Relaxed structures: amorphous Be0.9Y0.1O1.05 on 4H-SiC

The learned potential PET-MAD made the insulator by melting and quenching. DFT then relaxed each cell, the stacks only partly.

A periodic stack with two interfaces, and hydrogen caps where the channel is cut (Be59C120H24O80Si120Y6), relaxed in r2SCAN:
409
Lattice="9.2284 5.328 0 -9.2284 5.328 0 0 0 43.5657" pbc="T T T"
Si 1.582 2.617 -0.003
Si -1.55 2.666 0.033
Si -4.622 7.879 -0.004
Si -6.171 5.267 0.063
Si -3.038 5.294 0.054
Si -0.019 5.32 0.073
Si -1.524 7.972 0.071
C 0.01 1.734 0.518
C 4.627 4.378 0.547
C -4.599 4.381 0.574
C 1.529 4.399 0.615
C -3.067 7.072 0.649
C 3.078 7.058 0.568
C 6.168 7.053 0.625
C 1.528 9.705 0.621
C -1.526 4.413 0.701
C -6.155 7.049 0.681
C 0.006 7.076 0.685
C -1.517 9.738 0.664
Si 0.002 1.764 2.478
Si -4.61 4.425 2.497
Si -1.537 4.437 2.549
Si 1.535 4.431 2.512
Si 4.62 4.426 2.48
Si -6.153 7.097 2.536
Si -3.076 7.102 2.527
Si 0.003 7.103 2.54
Si 3.077 7.098 2.489
Si 6.154 7.093 2.505
Si -1.532 9.767 2.52
Si 1.529 9.754 2.506
C -1.538 0.888 3.142
C 1.538 0.888 3.142
C -6.152 3.552 3.142
C -3.076 3.552 3.142
C 0 3.552 3.142
C 3.076 3.552 3.142
C 6.152 3.552 3.142
C -4.614 6.216 3.142
C -1.538 6.216 3.142
C 1.538 6.216 3.142
C 4.614 6.216 3.142
C 0 8.88 3.142
Si -1.538 0.888 5.036
Si 1.538 0.888 5.036
Si -6.152 3.552 5.036
Si -3.076 3.552 5.036
Si 0 3.552 5.036
Si 3.076 3.552 5.036
Si 6.152 3.552 5.036
Si -4.614 6.216 5.036
Si -1.538 6.216 5.036
Si 1.538 6.216 5.036
Si 4.614 6.216 5.036
Si 0 8.88 5.036
C -3.076 1.776 5.666
C 0 1.776 5.666
C 3.076 1.776 5.666
C -7.69 4.44 5.666
C -4.614 4.44 5.666
C -1.538 4.44 5.666
C 1.538 4.44 5.666
C 4.614 4.44 5.666
C 7.69 4.44 5.666
C -3.076 7.104 5.666
C 0 7.104 5.666
C 3.076 7.104 5.666
Si -3.076 1.776 7.554
Si 0 1.776 7.554
Si 3.076 1.776 7.554
Si -7.69 4.44 7.554
Si -4.614 4.44 7.554
Si -1.538 4.44 7.554
Si 1.538 4.44 7.554
Si 4.614 4.44 7.554
Si 7.69 4.44 7.554
Si -3.076 7.104 7.554
Si 0 7.104 7.554
Si 3.076 7.104 7.554
C 0 0 8.178
C -4.614 2.664 8.178
C -1.538 2.664 8.178
C 1.538 2.664 8.178
C 4.614 2.664 8.178
C -6.152 5.328 8.178
C -3.076 5.328 8.178
C 0 5.328 8.178
C 3.076 5.328 8.178
C 6.152 5.328 8.178
C -1.538 7.992 8.178
C 1.538 7.992 8.178
Si 0 0 10.071
Si -4.614 2.664 10.071
Si -1.538 2.664 10.071
Si 1.538 2.664 10.071
Si 4.614 2.664 10.071
Si -6.152 5.328 10.071
Si -3.076 5.328 10.071
Si 0 5.328 10.071
Si 3.076 5.328 10.071
Si 6.152 5.328 10.071
Si -1.538 7.992 10.071
Si 1.538 7.992 10.071
C -3.076 1.776 10.702
C 0 1.776 10.702
C 3.076 1.776 10.702
C -7.69 4.44 10.702
C -4.614 4.44 10.702
C -1.538 4.44 10.702
C 1.538 4.44 10.702
C 4.614 4.44 10.702
C 7.69 4.44 10.702
C -3.076 7.104 10.702
C 0 7.104 10.702
C 3.076 7.104 10.702
H -3.076 1.776 11.772
H 0 1.776 11.772
H 3.076 1.776 11.772
H -7.69 4.44 11.772
H -4.614 4.44 11.772
H -1.538 4.44 11.772
H 1.538 4.44 11.772
H 4.614 4.44 11.772
H 7.69 4.44 11.772
H -3.076 7.104 11.772
H 0 7.104 11.772
H 3.076 7.104 11.772
H -3.076 1.776 15.632
H 0 1.776 15.632
H 3.076 1.776 15.632
H -7.69 4.44 15.632
H -4.614 4.44 15.632
H -1.538 4.44 15.632
H 1.538 4.44 15.632
H 4.614 4.44 15.632
H 7.69 4.44 15.632
H -3.076 7.104 15.632
H 0 7.104 15.632
H 3.076 7.104 15.632
C -3.076 1.776 16.702
C 0 1.776 16.702
C 3.076 1.776 16.702
C -7.69 4.44 16.702
C -4.614 4.44 16.702
C -1.538 4.44 16.702
C 1.538 4.44 16.702
C 4.614 4.44 16.702
C 7.69 4.44 16.702
C -3.076 7.104 16.702
C 0 7.104 16.702
C 3.076 7.104 16.702
Si 0 0 17.333
Si -4.614 2.664 17.333
Si -1.538 2.664 17.333
Si 1.538 2.664 17.333
Si 4.614 2.664 17.333
Si -6.152 5.328 17.333
Si -3.076 5.328 17.333
Si 0 5.328 17.333
Si 3.076 5.328 17.333
Si 6.152 5.328 17.333
Si -1.538 7.992 17.333
Si 1.538 7.992 17.333
C 0 0 19.227
C -4.614 2.664 19.227
C -1.538 2.664 19.227
C 1.538 2.664 19.227
C 4.614 2.664 19.227
C -6.152 5.328 19.227
C -3.076 5.328 19.227
C 0 5.328 19.227
C 3.076 5.328 19.227
C 6.152 5.328 19.227
C -1.538 7.992 19.227
C 1.538 7.992 19.227
Si -3.076 1.776 19.85
Si 0 1.776 19.85
Si 3.076 1.776 19.85
Si -7.69 4.44 19.85
Si -4.614 4.44 19.85
Si -1.538 4.44 19.85
Si 1.538 4.44 19.85
Si 4.614 4.44 19.85
Si 7.69 4.44 19.85
Si -3.076 7.104 19.85
Si 0 7.104 19.85
Si 3.076 7.104 19.85
C -3.076 1.776 21.738
C 0 1.776 21.738
C 3.076 1.776 21.738
C -7.69 4.44 21.738
C -4.614 4.44 21.738
C -1.538 4.44 21.738
C 1.538 4.44 21.738
C 4.614 4.44 21.738
C 7.69 4.44 21.738
C -3.076 7.104 21.738
C 0 7.104 21.738
C 3.076 7.104 21.738
Si -1.538 0.888 22.369
Si 1.538 0.888 22.369
Si -6.152 3.552 22.369
Si -3.076 3.552 22.369
Si 0 3.552 22.369
Si 3.076 3.552 22.369
Si 6.152 3.552 22.369
Si -4.614 6.216 22.369
Si -1.538 6.216 22.369
Si 1.538 6.216 22.369
Si 4.614 6.216 22.369
Si 0 8.88 22.369
C -1.538 0.888 24.262
C 1.538 0.888 24.262
C -6.152 3.552 24.262
C -3.076 3.552 24.262
C 0 3.552 24.262
C 3.076 3.552 24.262
C 6.152 3.552 24.262
C -4.614 6.216 24.262
C -1.538 6.216 24.262
C 1.538 6.216 24.262
C 4.614 6.216 24.262
C 0 8.88 24.262
Si 0.002 1.781 24.882
Si 3.077 1.785 24.868
Si -7.688 4.441 24.873
Si -1.54 4.442 24.867
Si 1.539 4.445 24.866
Si 4.609 4.448 24.915
Si 7.683 4.436 24.884
Si -4.621 4.454 24.899
Si -3.071 7.111 24.92
Si 0.008 7.121 24.922
Si 3.078 7.109 24.912
Si 6.145 7.101 24.888
C 3.072 1.836 26.732
C -7.69 4.481 26.748
C -1.547 4.462 26.722
C 1.525 4.484 26.713
C 7.671 4.455 26.745
C -3.092 1.793 26.775
C 0.005 1.802 26.786
C -4.642 4.506 26.812
C 4.594 4.485 26.821
C -3.067 7.139 26.849
C 3.091 7.149 26.841
C 0.025 7.165 26.865
Si -1.546 2.682 27.332
Si -0.011 5.347 27.335
Si 9.197 5.336 27.319
Si -4.589 2.724 27.39
Si 1.539 2.738 27.354
Si 4.599 2.71 27.403
Si -3.059 5.349 27.409
Si 6.153 5.338 27.449
Si -6.205 5.434 27.382
Si 3.031 5.358 27.464
Si -1.531 8.046 27.513
Si 1.59 8.079 27.462
O 4.372 2.633 29.026
O -1.719 2.687 28.953
O 1.676 2.892 28.998
O -2.938 5.142 29.034
O 0.025 5.221 28.956
O -6.533 5.684 29.039
O -0.037 10.463 28.951
O -4.502 2.919 29.076
O 6.332 5.197 29.054
O 2.767 5.344 29.067
O 1.909 8.457 29.148
O -1.5 8.172 29.158
Be 1.445 4.555 29.524
Be 2.898 1.959 29.59
Be -3.005 3.629 29.579
Be 7.708 4.5 29.617
Be -7.839 4.847 29.569
Be 3.381 8.368 29.803
Be -1.206 2.648 30.396
Be 4.441 3.204 30.47
Y -1.391 5.849 30.646
O -2.268 3.648 31.012
O 3.291 2.318 31.115
O 1.011 4.615 31.055
O 7.651 5.064 31.108
Be 6.115 5.4 31.134
Be 1.482 8.422 31.121
O -0.046 2.031 31.188
O -8.093 4.679 31.151
O 3.17 8.34 31.359
O 5.316 3.985 31.49
Be -0.269 0.321 31.573
O -3.339 6.675 31.598
O 0.566 7.265 31.585
Be 0.965 3.239 31.696
Be 1.482 5.919 31.728
O 5.439 6.745 31.667
Be 3.928 6.902 31.765
Be -4.954 6.757 32.021
Be -2.969 8.156 32.049
Be -2.946 2.799 32.265
O 2.884 5.956 32.315
Be -7.566 5.441 32.411
Be -5.545 3.942 32.733
O -6.06 5.501 32.706
Be -0.276 2.111 32.891
O -3.997 3.821 33.035
Be -0.4 7.373 32.983
O 0.392 0.583 33.149
O -0.903 5.819 33.083
O -1.86 8.252 33.127
O -1.762 2.35 33.235
O 0.915 3.12 33.19
O -4.699 7.327 33.548
Y 3.797 4.262 33.572
Y -2.91 5.806 33.953
Be -5.819 6.437 34.017
O 3.074 8.659 34.218
O 0.648 7.397 34.32
Be 2.298 7.24 34.38
Be -2.359 9.105 34.377
Be -2.295 1.636 34.459
Be -4.43 3.344 34.534
Be -0.176 5.938 34.594
Be 0.991 3.354 34.716
Be 0.124 0.602 34.822
O 5.536 4.469 34.791
O 7.787 5.824 35.011
O 2.998 6.014 34.99
O -3.559 2.164 35.179
O 2.568 3.374 35.163
Be -6.813 4.46 35.33
O 0.57 4.777 35.364
O -6.26 6.037 35.39
O -4.031 4.554 35.54
Be 0.157 8.474 35.458
O 0.834 9.929 35.47
O -1.462 8.712 35.614
O 0.496 2.035 35.658
O -1.427 6.18 35.665
Be 2.185 4.887 35.84
Be 2.174 2.108 36.09
Be 7.634 4.837 36.141
Be -3.208 3.34 36.358
Be -0.661 4.985 36.529
Be -5.155 5.276 36.464
O -1.623 3.632 36.635
Y 4.767 5.836 36.575
Be -1.426 7.464 36.626
Be -0.52 2.554 36.847
O -6.41 4.089 36.852
O 0.446 8.062 37.014
Be 1.212 9.513 37.123
O 2.847 4.971 37.258
O -4.289 2.674 37.545
O 7.426 5.285 37.55
O 2.188 2.39 37.627
O -4.632 6.048 37.645
O 0.138 5.6 37.793
Be 1.031 6.926 37.924
O -2.206 7.538 37.956
Be 3.396 8.509 37.992
Be 2.448 3.817 38.199
Be -0.536 0.554 38.252
O -8.324 5.233 38.336
Be -3.458 6.744 38.329
O -0.519 2.082 38.37
Be 1.86 1.26 38.576
O 5.151 5.18 38.739
O 2.342 7.471 38.735
Be 6.6 4.777 38.796
Be -3.984 3.224 38.962
Be -1.442 3.012 39.232
Be -0.462 5.592 39.18
Be -5.052 5.673 39.167
Be -1.393 8 39.214
O -5.274 4.038 39.353
O -2.88 2.548 39.735
O 2.379 4.207 39.692
O -1.144 4.405 39.827
O -6.476 6.321 39.806
O -3.743 6.396 39.781
O -0.349 7.034 39.838
O -1.639 9.421 39.778
Y 3.622 5.998 39.944
Y 1.813 9.539 40.395
Be -3.033 2.45 41.244
Be 2.231 3.949 41.153
Be -3.61 6.53 41.239
Be -6.228 6.808 41.314
Be -1.542 9.675 41.337
Be -1.458 4.568 41.352
Be -0.149 7.077 41.399
O -0.053 10.35 41.832
O 1.887 2.62 41.907
O 2.953 5.126 41.918
O 6.447 5.22 41.913
O -4.702 7.455 41.939
O 4.763 7.691 41.866
O 1.33 7.829 41.884
O -1.732 2.974 41.981
O -6.317 5.342 42.004
O -2.85 5.371 41.973
O -0.207 5.47 42.002
O -1.411 8.023 41.996
Si 3.072 5.266 43.549
Si 6.206 5.272 43.517
Si 1.515 7.928 43.54
Si 4.639 7.899 43.502
Si 0.002 10.572 43.471

A periodic stack with two interfaces, and hydrogen caps where the channel is cut (Be59C120H24O80Si120Y6), relaxed in r2SCAN:
409
Lattice="9.2284 5.328 0 -9.2284 5.328 0 0 0 43.2743" pbc="T T T"
Si 3.133 5.325 0.016
Si 4.615 7.98 0.001
Si 1.581 2.644 0.101
Si 4.627 2.694 0.053
Si 6.156 5.302 0.063
C 1.532 9.746 0.516
C 0.012 1.759 0.61
C -4.639 4.432 0.604
C -1.551 4.401 0.574
C 1.579 4.43 0.638
C 0.027 7.046 0.567
C -3.075 7.081 0.587
C 3.093 7.088 0.648
C 6.148 7.09 0.636
C -1.537 9.73 0.648
C 4.63 4.438 0.689
C -6.123 7.093 0.676
Si -3.077 1.776 2.518
Si -0.003 1.771 2.511
Si -4.621 4.439 2.506
Si -1.543 4.431 2.494
Si 1.548 4.444 2.526
Si 4.617 4.441 2.547
Si -6.144 7.099 2.543
Si -3.075 7.1 2.501
Si 0.007 7.091 2.489
Si 3.077 7.1 2.524
Si -1.538 9.759 2.519
Si 1.536 9.762 2.48
C -1.538 0.888 3.142
C 1.538 0.888 3.142
C -6.152 3.552 3.142
C -3.076 3.552 3.142
C 0 3.552 3.142
C 3.076 3.552 3.142
C 6.152 3.552 3.142
C -4.614 6.216 3.142
C -1.538 6.216 3.142
C 1.538 6.216 3.142
C 4.614 6.216 3.142
C 0 8.88 3.142
Si -1.538 0.888 5.036
Si 1.538 0.888 5.036
Si -6.152 3.552 5.036
Si -3.076 3.552 5.036
Si 0 3.552 5.036
Si 3.076 3.552 5.036
Si 6.152 3.552 5.036
Si -4.614 6.216 5.036
Si -1.538 6.216 5.036
Si 1.538 6.216 5.036
Si 4.614 6.216 5.036
Si 0 8.88 5.036
C -3.076 1.776 5.666
C 0 1.776 5.666
C 3.076 1.776 5.666
C -7.69 4.44 5.666
C -4.614 4.44 5.666
C -1.538 4.44 5.666
C 1.538 4.44 5.666
C 4.614 4.44 5.666
C 7.69 4.44 5.666
C -3.076 7.104 5.666
C 0 7.104 5.666
C 3.076 7.104 5.666
Si -3.076 1.776 7.554
Si 0 1.776 7.554
Si 3.076 1.776 7.554
Si -7.69 4.44 7.554
Si -4.614 4.44 7.554
Si -1.538 4.44 7.554
Si 1.538 4.44 7.554
Si 4.614 4.44 7.554
Si 7.69 4.44 7.554
Si -3.076 7.104 7.554
Si 0 7.104 7.554
Si 3.076 7.104 7.554
C 0 0 8.178
C -4.614 2.664 8.178
C -1.538 2.664 8.178
C 1.538 2.664 8.178
C 4.614 2.664 8.178
C -6.152 5.328 8.178
C -3.076 5.328 8.178
C 0 5.328 8.178
C 3.076 5.328 8.178
C 6.152 5.328 8.178
C -1.538 7.992 8.178
C 1.538 7.992 8.178
Si 0 0 10.071
Si -4.614 2.664 10.071
Si -1.538 2.664 10.071
Si 1.538 2.664 10.071
Si 4.614 2.664 10.071
Si -6.152 5.328 10.071
Si -3.076 5.328 10.071
Si 0 5.328 10.071
Si 3.076 5.328 10.071
Si 6.152 5.328 10.071
Si -1.538 7.992 10.071
Si 1.538 7.992 10.071
C -3.076 1.776 10.702
C 0 1.776 10.702
C 3.076 1.776 10.702
C -7.69 4.44 10.702
C -4.614 4.44 10.702
C -1.538 4.44 10.702
C 1.538 4.44 10.702
C 4.614 4.44 10.702
C 7.69 4.44 10.702
C -3.076 7.104 10.702
C 0 7.104 10.702
C 3.076 7.104 10.702
H -3.076 1.776 11.772
H 0 1.776 11.772
H 3.076 1.776 11.772
H -7.69 4.44 11.772
H -4.614 4.44 11.772
H -1.538 4.44 11.772
H 1.538 4.44 11.772
H 4.614 4.44 11.772
H 7.69 4.44 11.772
H -3.076 7.104 11.772
H 0 7.104 11.772
H 3.076 7.104 11.772
H -3.076 1.776 15.632
H 0 1.776 15.632
H 3.076 1.776 15.632
H -7.69 4.44 15.632
H -4.614 4.44 15.632
H -1.538 4.44 15.632
H 1.538 4.44 15.632
H 4.614 4.44 15.632
H 7.69 4.44 15.632
H -3.076 7.104 15.632
H 0 7.104 15.632
H 3.076 7.104 15.632
C -3.076 1.776 16.702
C 0 1.776 16.702
C 3.076 1.776 16.702
C -7.69 4.44 16.702
C -4.614 4.44 16.702
C -1.538 4.44 16.702
C 1.538 4.44 16.702
C 4.614 4.44 16.702
C 7.69 4.44 16.702
C -3.076 7.104 16.702
C 0 7.104 16.702
C 3.076 7.104 16.702
Si 0 0 17.333
Si -4.614 2.664 17.333
Si -1.538 2.664 17.333
Si 1.538 2.664 17.333
Si 4.614 2.664 17.333
Si -6.152 5.328 17.333
Si -3.076 5.328 17.333
Si 0 5.328 17.333
Si 3.076 5.328 17.333
Si 6.152 5.328 17.333
Si -1.538 7.992 17.333
Si 1.538 7.992 17.333
C 0 0 19.227
C -4.614 2.664 19.227
C -1.538 2.664 19.227
C 1.538 2.664 19.227
C 4.614 2.664 19.227
C -6.152 5.328 19.227
C -3.076 5.328 19.227
C 0 5.328 19.227
C 3.076 5.328 19.227
C 6.152 5.328 19.227
C -1.538 7.992 19.227
C 1.538 7.992 19.227
Si -3.076 1.776 19.85
Si 0 1.776 19.85
Si 3.076 1.776 19.85
Si -7.69 4.44 19.85
Si -4.614 4.44 19.85
Si -1.538 4.44 19.85
Si 1.538 4.44 19.85
Si 4.614 4.44 19.85
Si 7.69 4.44 19.85
Si -3.076 7.104 19.85
Si 0 7.104 19.85
Si 3.076 7.104 19.85
C -3.076 1.776 21.738
C 0 1.776 21.738
C 3.076 1.776 21.738
C -7.69 4.44 21.738
C -4.614 4.44 21.738
C -1.538 4.44 21.738
C 1.538 4.44 21.738
C 4.614 4.44 21.738
C 7.69 4.44 21.738
C -3.076 7.104 21.738
C 0 7.104 21.738
C 3.076 7.104 21.738
Si -1.538 0.888 22.369
Si 1.538 0.888 22.369
Si -6.152 3.552 22.369
Si -3.076 3.552 22.369
Si 0 3.552 22.369
Si 3.076 3.552 22.369
Si 6.152 3.552 22.369
Si -4.614 6.216 22.369
Si -1.538 6.216 22.369
Si 1.538 6.216 22.369
Si 4.614 6.216 22.369
Si 0 8.88 22.369
C -1.538 0.888 24.262
C 1.538 0.888 24.262
C -6.152 3.552 24.262
C -3.076 3.552 24.262
C 0 3.552 24.262
C 3.076 3.552 24.262
C 6.152 3.552 24.262
C -4.614 6.216 24.262
C -1.538 6.216 24.262
C 1.538 6.216 24.262
C 4.614 6.216 24.262
C 0 8.88 24.262
Si -3.078 1.784 24.893
Si 0.014 1.782 24.912
Si -4.627 4.44 24.855
Si -1.548 4.443 24.892
Si 1.552 4.439 24.91
Si 4.62 4.45 24.895
Si -6.142 7.108 24.884
Si -3.082 7.105 24.882
Si -0.001 7.106 24.916
Si 3.067 7.112 24.885
Si -1.544 9.758 24.927
Si 1.527 9.767 24.913
C -4.672 4.452 26.702
C -3.1 7.106 26.749
C 3.049 7.153 26.748
C -3.078 1.823 26.784
C 0.039 1.81 26.819
C 3.119 1.801 26.754
C -1.571 4.465 26.785
C 1.583 4.454 26.82
C 4.631 4.49 26.775
C -0.009 7.103 26.823
C 1.496 9.785 26.83
C -1.561 9.75 26.864
Si -4.653 2.714 27.345
Si -0.035 0.03 27.442
Si -1.52 2.703 27.396
Si 4.652 2.722 27.401
Si -3.172 5.335 27.352
Si 0.014 5.304 27.369
Si -6.186 5.367 27.355
Si 3.122 5.415 27.412
Si 6.149 5.388 27.438
Si 1.643 2.683 27.461
Si -1.587 7.916 27.47
Si 1.52 8 27.489
O -3.59 5.252 28.929
O -4.793 2.841 29.017
O 4.763 2.93 29.038
O -0.034 5.163 28.985
O -6.187 5.37 29.013
O 3.374 5.631 29.009
O -0.226 0.183 29.095
O -1.401 2.635 29.051
O 2.06 2.632 29.076
O 6.279 5.702 29.068
O -1.792 7.55 29.088
O 1.518 7.988 29.117
Be -4.936 4.45 29.532
Be -1.555 1.142 29.639
Be 4.183 6.761 29.709
Be -0.993 6.195 29.769
Be 3.371 3.321 29.918
Be -0.703 3.813 29.974
Be -6.729 6.606 30.011
Be -3.161 7.996 30.113
Be -8.721 5.066 30.384
Be -3.198 5.357 30.448
Be 1.318 7.217 30.416
O -1.757 4.868 30.547
Be 5.988 5.47 30.663
O -0.133 6.847 30.883
O 3.553 2.059 30.997
O 0.22 3.277 31.139
O 6.043 3.971 31.069
O -4.719 4.777 31.067
O -7.739 6.017 31.084
O 7.328 6.29 31.222
O 4.663 6.397 31.186
O 2.817 4.392 31.262
O -3.166 6.772 31.277
O -0.17 9.51 31.447
Be -4.654 6.341 31.668
Be -0.375 8.07 31.744
Be 1.343 4.08 31.831
Be 3.202 5.846 31.823
O 2.168 7.162 31.751
Be 0.779 1.933 31.944
Be 3.246 3.074 32.162
Be 8.18 5.257 32.151
Be 5.93 3.697 32.535
Y -1.238 5.48 32.543
Be -1.746 1.957 32.68
Y -6.247 4.361 32.685
Be 4.871 6.847 32.733
O 1.838 2.813 32.911
O -0.313 1.12 32.96
O -1.741 3.433 33.188
O 4.515 3.36 33.227
O 0.948 5.161 33.154
O -5.071 6.088 33.243
Be 1.255 6.849 33.17
O -0.343 7.55 33.205
O -4.78 2.925 33.505
O 7.146 4.157 33.492
O 3.685 5.863 33.47
O 6.199 6.588 33.586
Be 1.489 3.914 33.964
Be -4.561 7.292 33.966
Be -0.988 8.548 34.147
Be 4.028 4.537 34.302
O 1.946 7.739 34.344
Be 0.303 0.91 34.374
Be 3.424 7.244 34.37
Be -2.146 4.042 34.518
Be 6.61 5.346 34.484
Be -3.674 2.358 34.641
O -7.817 5.078 34.627
O -2.147 5.532 34.607
O 0.365 2.336 35.238
O 2.561 3.977 35.163
Be 1.298 8.826 35.249
O 7.861 5.915 35.343
O -3.867 7.442 35.345
O 5.231 4.767 35.435
Be -1.198 2.123 35.481
O -2.497 3.013 35.622
O -0.395 8.754 35.599
O 4.378 7.263 35.701
Be -2.827 6.21 35.763
Be 1.731 2.664 35.935
Be -7.359 5.375 36.122
Be 5.638 3.463 36.331
Be 8.367 4.914 36.379
Be 4.675 5.912 36.463
O -6.563 6.731 36.475
Be -4.943 6.828 36.541
Be 2.478 4.531 36.627
O 2.307 9.218 36.718
O -4.016 5.508 36.856
Be -1.163 8.273 36.948
O -1.831 6.828 37.031
O 7.045 4.115 37.22
O -8.798 5.378 37.188
Y -4.691 3.471 37.348
O 1.458 3.568 37.331
O 3.399 5.419 37.346
O -4.29 7.91 37.6
O 5.618 6.244 37.791
Be -3.22 6.539 37.915
Be 1.163 9.38 37.851
Be -0.573 6.654 37.965
O 0.01 8.133 38.165
Be 0.614 4.196 38.427
Y 1.397 1.53 38.544
Be 6.4 4.935 38.456
O -0.177 5.424 38.648
Be 4.175 5.823 38.654
Be -2.681 1.626 38.803
Be 4.317 3.061 38.915
O -3.071 3.025 39.185
O -2.973 6.089 39.34
O 4.87 4.452 39.439
O -7.599 4.712 39.363
O 7.391 5.828 39.436
O 3.252 2.122 39.55
O 3.749 7.111 39.492
O 0.337 3.194 39.591
O -5.011 4.441 39.681
Be -4.481 2.95 40.09
Y -1.614 4.46 40.137
Be -6.35 4.848 40.253
Be -4 5.509 40.283
Y 0.037 8.754 40.379
Be 0.81 3.616 40.992
Be 7.509 6.077 41.017
Be 3.231 6.964 41.008
Be 3.171 2.092 41.102
Be 4.778 4.535 41.052
O -1.592 2.373 41.591
O 0.095 4.856 41.627
O -3.192 5.175 41.615
O 8.92 5.31 41.603
O 3.373 5.433 41.635
O -6.162 5.704 41.593
O 1.749 7.806 41.553
O -1.419 7.904 41.622
O 4.46 7.925 41.646
O 1.763 2.684 41.72
O 4.451 2.916 41.693
O 6.125 5.271 41.688
Si -1.553 2.598 43.224
Si -3.106 5.295 43.249
Si 9.182 5.311 43.242
Si -6.154 5.362 43.245
Si -1.524 7.949 43.233
Si 1.583 7.926 43.226
Si 0.025 5.237 43.256
